Relaxed crystal structures

Ag2CdSnTe3S (Cm), relaxed in r2SCAN+rVV10:
{"group": "Cm", "cell": {"a": 8.717, "b": 8.92, "c": 7.634, "beta": 124.19}, "sites": [["Ag", "4b", 0, 0.2223, 0], ["Cd", "2a", 0.4851, 0, 0.4593], ["Sn", "2a", 0.0106, 0, 0.4704], ["Te", "2a", 0.6248, 0, 0.2001], ["Te", "4b", 0.1201, 0.2478, 0.7316], ["S", "2a", 0.1262, 0, 0.2415]]}

Ag2CdGeTe3S (Cm), relaxed in r2SCAN+rVV10:
{"group": "Cm", "cell": {"a": 8.574, "b": 8.784, "c": 7.449, "beta": 124.16}, "sites": [["Ag", "4b", 0, 0.2213, 0], ["Cd", "2a", 0.5008, 0, 0.4597], ["Ge", "2a", 0.0211, 0, 0.4663], ["Te", "2a", 0.6521, 0, 0.2017], ["Te", "4b", 0.119, 0.2345, 0.7203], ["S", "2a", 0.1317, 0, 0.253]]}

Ag2PbCdTe3S (Cm), relaxed in r2SCAN+rVV10:
{"group": "Cm", "cell": {"a": 8.843, "b": 9.035, "c": 7.67, "beta": 124.67}, "sites": [["Ag", "4b", 0, 0.2238, 0], ["Cd", "2a", 0.4792, 0, 0.4544], ["Pb", "2a", 0.0116, 0, 0.4751], ["Te", "2a", 0.6131, 0, 0.1944], ["Te", "4b", 0.1229, 0.2581, 0.7409], ["S", "2a", 0.1273, 0, 0.2299]]}
